Relaxed structures: Fm-3m PbF2(111) on P63/mmc YSF(0001)

2 cells of PbF2(111) on 2 of YSF(0001), with [10-1] along [1-210]; the film is strained by −3.4% and −3.4% in the plane and +4.1% along its normal. The learned potential PET-MAD placed the film on the substrate, for up to three pairs of terminations. DFT then relaxed up to 6 Å on each side of the interface, with the rest of the substrate held and the rest of the film rigid, and the same atoms of each slab alone.

The interface (36 F, 12 Pb, 12 S and 12 Y atoms), relaxed in r2SCAN+rVV10:
72
Lattice="2.0133 3.4872 0 -6.04 3.4872 0 0 0 60.48" pbc="T T F"
F -0.243 0.143 7.132
F -4.237 2.468 7.06
Y -4.265 4.778 7.435
S -4.038 4.656 9.944
S 0.027 4.632 10.004
Y -1.958 3.451 11.378
Y 1.96 3.517 11.461
S -4.027 2.325 12.863
S 0 2.325 12.863
F 0 0 15.598
F -2.013 1.162 15.598
Y -4.027 2.325 15.598
Y 0 2.325 15.598
F -2.013 3.487 15.598
F -4.027 4.65 15.598
S -4.027 2.325 18.332
S 0 2.325 18.332
Y 0 0 19.775
Y -2.013 3.487 19.775
S -2.013 1.162 21.217
S -4.027 4.65 21.217
F 0 0 23.952
Y -2.013 1.162 23.952
F -4.027 2.325 23.952
F 0 2.325 23.952
F -2.013 3.487 23.952
Y -4.027 4.65 23.952
S -3.964 4.609 26.673
S -0.066 4.684 26.716
Y 1.995 3.493 28.029
Y -1.997 3.473 28.236
S 0.071 2.28 29.559
S -2.111 5.864 29.658
Y -4.199 4.744 31.52
F -3.814 6.846 32.027
F -2.537 3.783 32.32
F -4.543 4.941 33.698
F -0.276 4.803 34.117
Pb -2.299 3.644 34.751
Pb 1.661 3.684 34.929
F -0.323 2.505 35.794
F -2.354 6.001 35.809
F 1.66 3.685 37.419
F -2.32 3.658 37.468
Pb -0.336 2.514 38.422
Pb -2.332 5.99 38.356
F -4.355 4.835 39.328
F -0.328 4.835 39.328
F -0.328 2.51 41.001
F -2.341 5.997 41.001
Pb -4.354 4.834 41.934
Pb -0.327 4.834 41.934
F -2.341 3.672 42.869
F 1.685 3.672 42.869
F -4.354 4.834 44.542
F -0.328 4.834 44.542
Pb -2.341 3.672 45.475
Pb 1.686 3.672 45.475
F -0.328 2.51 46.409
F -2.341 5.997 46.409
F -2.341 3.672 48.083
F 1.686 3.672 48.083
Pb -0.333 2.51 49.032
Pb -2.347 5.997 49.032
F -4.361 4.834 50.008
F -0.334 4.834 50.008
F -0.334 2.507 51.565
F -2.348 5.994 51.565
Pb -4.362 4.833 52.559
Pb -0.336 4.833 52.559
F -2.345 3.674 53.39
F 1.682 3.674 53.39

The strained slab of Fm-3m PbF2(111) alone (24 F and 12 Pb atoms), relaxed in r2SCAN+rVV10:
36
Lattice="2.0133 3.4872 0 -6.04 3.4872 0 0 0 33.6" pbc="T T F"
F -2.336 1.349 7.15
F -4.35 4.835 7.153
Pb -2.337 3.673 7.977
Pb 1.689 3.671 7.977
F -4.349 2.511 8.957
F -0.324 2.509 8.957
F -0.323 0.186 10.496
F -2.337 3.672 10.495
Pb -0.324 2.511 11.483
Pb -2.337 5.997 11.482
F -4.35 4.835 12.422
F -0.323 4.835 12.422
F -0.323 2.51 14.096
F -2.336 5.997 14.096
Pb -4.349 4.835 15.029
Pb -0.322 4.835 15.029
F -2.336 3.673 15.963
F 1.69 3.673 15.963
F -4.349 4.835 17.637
F -0.323 4.835 17.637
Pb -2.336 3.673 18.57
Pb 1.691 3.673 18.57
F -0.323 2.51 19.504
F -2.336 5.998 19.504
F -2.336 3.673 21.177
F 1.691 3.673 21.177
Pb -0.328 2.511 22.127
Pb -2.342 5.998 22.127
F -4.356 4.834 23.103
F -0.329 4.834 23.103
F -0.329 2.507 24.659
F -2.342 5.995 24.659
Pb -4.357 4.834 25.654
Pb -0.331 4.834 25.654
F -2.339 3.675 26.485
F 1.687 3.675 26.485
